Relaxed structures from a DFT study of gaseous InEtCl2; name: dichloro(ethyl)indium

They can include metastable forms and fragments. An ion may have rearranged or come apart. Learned potentials proposed many of the starting structures.

The neutral form of InEtCl2 (2 C, 2 Cl, 5 H and 1 In atoms, singlet), relaxed in ωB97X-D3(BJ):
10
pbc="F F F"
In -0.08 1.172 -1.188
C 0.399 -1.088 0.803
C -0.605 0.033 0.531
H 0.474 -1.776 -0.042
H 1.401 -0.696 0.988
H 0.101 -1.669 1.681
H -0.676 0.728 1.371
H -1.611 -0.357 0.36
Cl 1.726 0.579 -2.517
Cl -1.129 3.073 -1.987

The cation of InEtCl2 (2 C, 2 Cl, 5 H and 1 In atoms, charge +1, doublet), relaxed in ωB97X-D3(BJ):
10
pbc="F F F"
In -0.327 0.676 -1.704
C -0.312 -0.463 1.148
C 0.83 -0.099 0.275
H 0.13 -0.826 2.094
H -0.908 -1.294 0.763
H -0.942 0.387 1.418
H 1.405 -0.892 -0.204
H 1.366 0.83 0.473
Cl -0.958 2.751 -1.163
Cl -0.284 -1.069 -3.1

The anion of InEtCl2 (2 C, 2 Cl, 5 H and 1 In atoms, charge -1, doublet), relaxed in ωB97X-D3(BJ):
10
pbc="F F F"
In -0.898 1.645 -0.496
C 0.588 -0.956 0.233
C -0.61 -0.159 0.747
H 0.77 -1.869 0.82
H 1.5 -0.352 0.265
H 0.439 -1.254 -0.809
H -0.463 0.164 1.782
H -1.532 -0.749 0.705
Cl -1.098 0.759 -2.798
Cl 1.304 2.771 -0.448
